Relaxed structures: F-43m GaP(110) on Pna21 ZnSiN2(010)

4 cells of GaP(110) on 3 of ZnSiN2(010), with [001] along [100]; the film is strained by −2.1% and −3.8% in the plane and +2.0% along its normal. The learned potential PET-MAD placed the film on the substrate, for up to three pairs of terminations. DFT then relaxed up to 6 Å on each side of the interface, with the rest of the substrate held and the rest of the film rigid, and the same atoms of each slab alone.

The interface (40 Ga, 72 N, 40 P, 36 Si and 36 Zn atoms), relaxed in r2SCAN+rVV10:
224
Lattice="0 5.2289 0 -15.0559 0 0 0 0 50.4" pbc="T T F"
N -12.035 2.119 6.699
N -7.016 2.119 6.699
N -1.998 2.119 6.699
Zn -10.158 2.077 6.992
Zn -5.139 2.077 6.992
Zn -0.121 2.077 6.992
N -14.257 0.33 7.099
N -9.238 0.33 7.099
N -4.219 0.33 7.099
Si -12.631 0.675 7.206
Si -7.613 0.675 7.206
Si -2.594 0.675 7.206
N -11.761 4.924 8.29
N -6.742 4.924 8.29
N -1.723 4.924 8.29
Zn -12.557 3.094 8.382
Zn -7.538 3.094 8.382
Zn -2.519 3.094 8.382
Si -15.038 4.845 8.454
Si -10.019 4.845 8.454
Si -5.001 4.845 8.454
N -14.577 3.181 8.629
N -9.558 3.181 8.629
N -4.539 3.181 8.629
N -14.584 0.561 9.87
N -9.565 0.561 9.87
N -4.547 0.561 9.87
Si -10.045 2.239 10.027
Si -5.027 2.239 10.027
Si -0.008 2.239 10.027
Zn -12.547 0.447 10.07
Zn -7.528 0.447 10.07
Zn -2.51 0.447 10.07
N -11.784 2.33 10.174
N -6.765 2.33 10.174
N -1.747 2.33 10.174
N -14.29 2.91 11.425
N -9.271 2.91 11.425
N -4.253 2.91 11.425
Si -12.551 2.994 11.579
Si -7.533 2.994 11.579
Si -2.514 2.994 11.579
Zn -10.038 4.793 11.586
Zn -5.019 4.793 11.586
Zn 0 4.793 11.586
N -12.071 4.665 11.75
N -7.052 4.665 11.75
N -2.033 4.665 11.75
N -12.071 2.051 12.975
N -7.052 2.051 12.975
N -2.033 2.051 12.975
Si -12.55 0.38 13.143
Si -7.531 0.38 13.143
Si -2.513 0.38 13.143
Zn -10.037 2.178 13.147
Zn -5.018 2.178 13.147
Zn 0 2.178 13.147
N -14.285 0.291 13.307
N -9.267 0.291 13.307
N -4.248 0.291 13.307
N -11.776 4.938 14.541
N -6.757 4.938 14.541
N -1.739 4.938 14.541
Zn -12.546 3.051 14.701
Zn -7.528 3.051 14.701
Zn -2.509 3.051 14.701
Si -10.041 4.849 14.705
Si -5.022 4.849 14.705
Si -0.003 4.849 14.705
N -14.58 3.178 14.872
N -9.561 3.178 14.872
N -4.543 3.178 14.872
N -14.58 0.563 16.098
N -9.561 0.563 16.098
N -4.543 0.563 16.098
Zn -12.546 0.436 16.269
Zn -7.528 0.436 16.269
Zn -2.509 0.436 16.269
Si -10.041 2.235 16.265
Si -5.022 2.235 16.265
Si -0.003 2.235 16.265
N -11.776 2.323 16.429
N -6.757 2.323 16.429
N -1.739 2.323 16.429
N -14.285 2.906 17.663
N -9.267 2.906 17.663
N -4.248 2.906 17.663
Si -12.55 2.994 17.827
Si -7.531 2.994 17.827
Si -2.513 2.994 17.827
Zn -10.037 4.792 17.823
Zn -5.018 4.792 17.823
Zn 0 4.792 17.823
N -12.071 4.665 17.994
N -7.052 4.665 17.994
N -2.033 4.665 17.994
N -12.099 2.045 19.226
N -7.054 2.059 19.211
N -2.011 2.057 19.246
Si -12.56 0.367 19.391
Si -7.532 0.395 19.375
Si -2.505 0.378 19.404
Zn -15.049 2.154 19.416
Zn -10.053 2.178 19.354
Zn -5.026 2.182 19.36
N -9.272 0.312 19.511
N -4.239 0.313 19.512
N -14.295 0.248 19.591
N -11.778 4.925 20.778
N -1.745 4.931 20.834
N -6.762 4.972 20.777
Zn -12.545 3.045 20.947
Zn -7.525 3.089 20.916
Si -10.033 4.859 20.9
Si -5.016 4.881 20.912
Zn -2.519 3.037 21.015
N -9.571 3.189 21.019
N -4.554 3.2 21.005
Si -0.018 4.81 20.997
N -14.573 3.142 21.271
N -9.554 0.595 22.272
N -4.54 0.623 22.275
N -14.531 0.501 22.395
Si -9.998 2.262 22.432
Si -5.015 2.299 22.443
Zn -12.493 0.412 22.515
Zn -7.519 0.525 22.496
Zn -2.554 0.435 22.648
Si -15.042 2.137 22.628
N -11.744 2.296 22.636
N -6.751 2.401 22.655
N -1.69 2.28 22.881
N -9.256 3.03 23.746
N -4.23 3.139 23.662
Si -7.587 3.15 23.98
Zn -14.919 4.594 23.994
Zn -10.085 4.837 23.96
Zn -5.111 4.839 24.04
Si -12.267 2.947 24.129
Si -2.621 3.139 24.113
N -14.108 2.656 24.174
N -12.107 4.634 24.235
N -7.274 4.808 24.238
N -1.81 4.651 24.305
P -14.485 1.656 25.646
P -10.846 1.849 25.673
Ga -8.075 0.368 25.787
Ga -12.515 0.335 25.903
Ga -1.544 0.449 25.898
Ga -4.842 0.865 25.909
P -6.799 2.209 25.933
P -2.96 2.16 26.127
Ga -14.443 3.019 27.739
Ga -10.63 3.08 27.688
P -12.562 4.363 27.845
P -8.821 4.58 27.767
Ga -6.856 3.352 27.922
P -1.109 4.569 27.885
P -4.982 4.735 27.887
Ga -3.097 3.4 28.029
Ga -12.508 0.536 29.768
Ga -8.77 0.609 29.777
Ga -1.191 0.621 29.836
P -14.367 1.914 29.797
P -10.649 1.937 29.757
P -6.89 1.974 29.808
P -3.087 1.956 29.843
Ga -4.999 0.651 29.859
Ga -14.398 3.217 31.769
Ga -10.634 3.217 31.769
Ga -6.87 3.217 31.769
Ga -3.106 3.217 31.769
P -12.516 4.557 31.768
P -8.752 4.557 31.768
P -4.988 4.557 31.768
P -1.224 4.557 31.768
Ga -12.516 0.603 33.729
Ga -8.752 0.603 33.729
Ga -4.988 0.603 33.729
Ga -1.224 0.603 33.729
P -14.398 1.943 33.729
P -10.634 1.943 33.729
P -6.87 1.943 33.729
P -3.106 1.943 33.729
Ga -14.398 3.217 35.689
Ga -10.634 3.217 35.689
Ga -6.87 3.217 35.689
Ga -3.106 3.217 35.689
P -12.516 4.557 35.689
P -8.752 4.557 35.689
P -4.988 4.557 35.689
P -1.224 4.557 35.689
Ga -12.516 0.603 37.649
Ga -8.752 0.603 37.649
Ga -4.988 0.603 37.649
Ga -1.224 0.603 37.649
P -14.398 1.943 37.649
P -10.634 1.943 37.649
P -6.87 1.943 37.649
P -3.106 1.943 37.649
Ga -14.398 3.237 39.578
Ga -10.634 3.237 39.578
Ga -6.87 3.237 39.578
Ga -3.106 3.237 39.578
P -12.517 4.582 39.626
P -8.754 4.582 39.626
P -4.989 4.582 39.626
P -1.225 4.582 39.626
P -14.4 1.946 41.531
P -10.636 1.946 41.531
P -6.872 1.946 41.531
P -3.108 1.946 41.531
Ga -12.516 0.599 41.648
Ga -8.752 0.599 41.648
Ga -4.988 0.599 41.648
Ga -1.224 0.599 41.648
Ga -14.402 3.599 43.139
Ga -10.638 3.599 43.139
Ga -6.874 3.599 43.139
Ga -3.11 3.599 43.139
P -12.521 4.741 43.762
P -8.757 4.741 43.762
P -4.993 4.741 43.762
P -1.229 4.741 43.762

The strained slab of F-43m GaP(110) alone (40 Ga and 40 P atoms), relaxed in r2SCAN+rVV10:
80
Lattice="0 5.2289 0 -15.0559 0 0 0 0 32" pbc="T T F"
P -14.421 2.075 6.933
P -10.657 2.074 6.934
P -6.893 2.074 6.933
P -3.129 2.074 6.933
Ga -12.539 0.931 7.563
Ga -8.775 0.931 7.563
Ga -5.011 0.931 7.563
Ga -1.247 0.931 7.563
Ga -14.419 3.146 9.049
Ga -10.655 3.146 9.05
Ga -6.891 3.146 9.05
Ga -3.127 3.146 9.05
P -12.537 4.501 9.163
P -8.773 4.5 9.163
P -5.009 4.5 9.163
P -1.245 4.501 9.162
Ga -12.538 0.558 11.123
Ga -8.774 0.558 11.123
Ga -5.01 0.558 11.123
Ga -1.245 0.558 11.123
P -14.419 1.908 11.073
P -10.655 1.908 11.073
P -6.891 1.908 11.073
P -3.127 1.908 11.073
Ga -14.42 3.158 13.059
Ga -10.656 3.158 13.059
Ga -6.892 3.158 13.059
Ga -3.128 3.158 13.059
P -12.538 4.498 13.059
P -8.774 4.498 13.059
P -5.01 4.498 13.059
P -1.246 4.498 13.059
Ga -12.538 0.544 15.02
Ga -8.774 0.544 15.02
Ga -5.01 0.544 15.02
Ga -1.246 0.544 15.02
P -14.42 1.884 15.019
P -10.656 1.884 15.019
P -6.892 1.884 15.019
P -3.128 1.884 15.019
Ga -14.42 3.158 16.98
Ga -10.656 3.158 16.98
Ga -6.892 3.158 16.98
Ga -3.128 3.158 16.98
P -12.538 4.498 16.98
P -8.774 4.498 16.98
P -5.01 4.498 16.98
P -1.246 4.498 16.98
Ga -12.538 0.544 18.94
Ga -8.774 0.544 18.94
Ga -5.01 0.544 18.94
Ga -1.246 0.544 18.94
P -14.42 1.884 18.94
P -10.656 1.884 18.94
P -6.892 1.884 18.94
P -3.128 1.884 18.94
Ga -14.42 3.178 20.869
Ga -10.656 3.178 20.869
Ga -6.892 3.178 20.869
Ga -3.128 3.178 20.869
P -12.54 4.523 20.917
P -8.776 4.523 20.917
P -5.012 4.523 20.917
P -1.248 4.523 20.917
P -14.422 1.887 22.822
P -10.658 1.887 22.822
P -6.894 1.887 22.822
P -3.13 1.887 22.822
Ga -12.539 0.54 22.939
Ga -8.775 0.54 22.939
Ga -5.011 0.54 22.939
Ga -1.247 0.54 22.939
Ga -14.425 3.54 24.43
Ga -10.661 3.54 24.43
Ga -6.897 3.54 24.43
Ga -3.133 3.54 24.43
P -12.543 4.682 25.053
P -8.779 4.682 25.053
P -5.015 4.682 25.053
P -1.251 4.682 25.053

The interface (40 Ga, 72 N, 40 P, 36 Si and 36 Zn atoms), relaxed in r2SCAN+rVV10:
224
Lattice="0 5.2289 0 -15.0559 0 0 0 0 50.4" pbc="T T F"
N -14.305 2.886 6.726
N -9.287 2.886 6.726
N -4.268 2.886 6.726
Zn -10.141 4.562 7.038
Zn -5.123 4.562 7.038
Zn -0.104 4.562 7.038
N -12.053 4.673 7.111
N -7.034 4.673 7.111
N -2.015 4.673 7.111
Si -12.77 3.154 7.211
Si -7.751 3.154 7.211
Si -2.733 3.154 7.211
N -12.053 2.047 8.297
N -7.035 2.047 8.297
N -2.016 2.047 8.297
Zn -10.044 2.131 8.405
Zn -5.026 2.131 8.405
Zn -0.007 2.131 8.405
Si -12.558 0.385 8.468
Si -7.54 0.385 8.468
Si -2.521 0.385 8.468
N -14.292 0.284 8.643
N -9.273 0.284 8.643
N -4.255 0.284 8.643
N -11.782 4.958 9.891
N -6.764 4.958 9.891
N -1.745 4.958 9.891
Zn -12.55 3.071 10.079
Zn -7.531 3.071 10.079
Zn -2.512 3.071 10.079
Si -10.041 4.846 10.053
Si -5.022 4.846 10.053
Si -0.004 4.846 10.053
N -14.583 3.169 10.2
N -9.564 3.169 10.2
N -4.546 3.169 10.2
N -14.578 0.561 11.443
N -9.56 0.561 11.443
N -4.541 0.561 11.443
Zn -12.547 0.439 11.618
Zn -7.528 0.439 11.618
Zn -2.51 0.439 11.618
Si -10.038 2.233 11.599
Si -5.019 2.233 11.599
Si 0 2.233 11.599
N -11.776 2.323 11.766
N -6.757 2.323 11.766
N -1.739 2.323 11.766
N -14.285 2.906 13
N -9.267 2.906 13
N -4.248 2.906 13
Si -12.55 2.994 13.164
Si -7.531 2.994 13.164
Si -2.513 2.994 13.164
Zn -10.037 4.792 13.16
Zn -5.018 4.792 13.16
Zn 0 4.792 13.16
N -12.071 4.665 13.332
N -7.052 4.665 13.332
N -2.033 4.665 13.332
N -12.071 2.051 14.557
N -7.052 2.051 14.557
N -2.033 2.051 14.557
Si -12.55 0.38 14.724
Si -7.531 0.38 14.724
Si -2.513 0.38 14.724
Zn -10.037 2.178 14.728
Zn -5.018 2.178 14.728
Zn 0 2.178 14.728
N -14.285 0.291 14.888
N -9.267 0.291 14.888
N -4.248 0.291 14.888
N -11.776 4.938 16.122
N -6.757 4.938 16.122
N -1.739 4.938 16.122
Zn -12.546 3.051 16.282
Zn -7.528 3.051 16.282
Zn -2.509 3.051 16.282
Si -10.041 4.849 16.287
Si -5.022 4.849 16.287
Si -0.003 4.849 16.287
N -14.58 3.178 16.454
N -9.561 3.178 16.454
N -4.543 3.178 16.454
N -14.58 0.563 17.679
N -9.561 0.563 17.679
N -4.543 0.563 17.679
Si -10.041 2.235 17.846
Si -5.022 2.235 17.846
Si -0.003 2.235 17.846
Zn -12.546 0.436 17.851
Zn -7.528 0.436 17.851
Zn -2.509 0.436 17.851
N -11.776 2.323 18.01
N -6.757 2.323 18.01
N -1.739 2.323 18.01
N -14.285 2.906 19.243
N -9.272 2.912 19.25
N -4.252 2.893 19.27
Si -12.543 3.006 19.391
Si -7.529 3.002 19.398
Si -2.519 2.987 19.418
Zn -10.017 4.806 19.421
Zn -5.025 4.794 19.438
Zn -0.004 4.783 19.383
N -7.057 4.676 19.548
N -12.068 4.675 19.552
N -2.031 4.661 19.588
N -12.064 2.057 20.77
N -7.04 2.057 20.768
N -2.028 2.05 20.832
Si -12.548 0.393 20.934
Zn 0 2.134 20.929
Si -7.5 0.385 20.97
Si -2.508 0.371 20.977
Zn -10.015 2.197 21.001
Zn -5.031 2.165 21.031
N -14.286 0.266 21.119
N -9.25 0.309 21.156
N -4.222 0.266 21.206
N -6.699 4.903 22.301
N -11.801 4.964 22.321
Zn -12.505 3.08 22.433
N -1.702 4.928 22.384
Zn -7.62 3.09 22.453
Si -15.022 4.77 22.499
Zn -2.481 3.064 22.582
Si -5.015 4.794 22.604
Si -10.072 4.917 22.562
N -14.549 3.105 22.66
N -4.466 3.138 22.84
N -9.659 3.237 22.767
N -14.529 0.426 23.926
N -4.425 0.522 24.044
N -9.714 0.664 23.952
Zn -2.428 0.651 23.965
N -6.872 2.209 23.977
Zn -12.444 0.343 24.136
Si -14.857 2.123 24.061
Si -5.199 2.13 24.105
Zn -7.674 0.499 24.204
Si -10.191 2.299 24.157
N -11.986 2.408 24.248
N -1.514 2.346 24.402
Ga -7.266 3.764 25.287
P -13.169 2.833 25.449
P -1.72 3.527 25.684
Ga -14.658 4.709 25.717
Ga -3.895 4.819 25.845
Ga -10.876 4.91 25.782
P -9.398 3.147 26.044
P -5.213 3.064 26.138
P -7.287 0.463 27.704
P -14.828 0.731 27.698
Ga -12.881 1.999 27.745
Ga -1.666 2.158 27.725
P -3.46 0.696 27.838
P -11.032 0.657 27.906
Ga -9.085 1.885 27.98
Ga -5.486 1.828 28.068
P -12.963 3.279 29.728
Ga -14.809 4.676 29.739
P -9.145 3.288 29.829
P -5.402 3.308 29.838
P -1.593 3.278 29.768
Ga -11.058 4.577 29.815
Ga -3.48 4.589 29.791
Ga -7.293 4.674 29.764
P -14.805 0.666 31.748
P -11.041 0.666 31.748
P -7.277 0.666 31.748
P -3.513 0.666 31.748
Ga -12.923 2.006 31.749
Ga -9.159 2.006 31.749
Ga -5.395 2.006 31.749
Ga -1.631 2.006 31.749
P -12.923 3.281 33.709
P -9.159 3.281 33.709
P -5.395 3.281 33.709
P -1.631 3.281 33.709
Ga -14.805 4.62 33.709
Ga -11.041 4.62 33.709
Ga -7.277 4.62 33.709
Ga -3.513 4.62 33.709
P -14.805 0.666 35.669
P -11.041 0.666 35.669
P -7.277 0.666 35.669
P -3.513 0.666 35.669
Ga -12.923 2.006 35.669
Ga -9.159 2.006 35.669
Ga -5.395 2.006 35.669
Ga -1.631 2.006 35.669
P -12.923 3.281 37.629
P -9.159 3.281 37.629
P -5.395 3.281 37.629
P -1.631 3.281 37.629
Ga -14.805 4.62 37.63
Ga -11.041 4.62 37.63
Ga -7.277 4.62 37.63
Ga -3.513 4.62 37.63
P -14.807 0.641 39.606
P -11.043 0.641 39.606
P -7.279 0.641 39.606
P -3.515 0.641 39.606
Ga -12.923 1.986 39.558
Ga -9.159 1.986 39.558
Ga -5.395 1.986 39.558
Ga -1.631 1.986 39.558
P -12.925 3.277 41.511
P -9.161 3.277 41.511
P -5.397 3.277 41.511
P -1.633 3.277 41.511
Ga -14.806 4.624 41.628
Ga -11.042 4.624 41.628
Ga -7.278 4.624 41.628
Ga -3.514 4.624 41.628
Ga -12.928 1.624 43.12
Ga -9.163 1.624 43.12
Ga -5.399 1.624 43.12
Ga -1.636 1.624 43.12
P -14.81 0.482 43.742
P -11.046 0.482 43.742
P -7.282 0.482 43.742
P -3.518 0.482 43.742
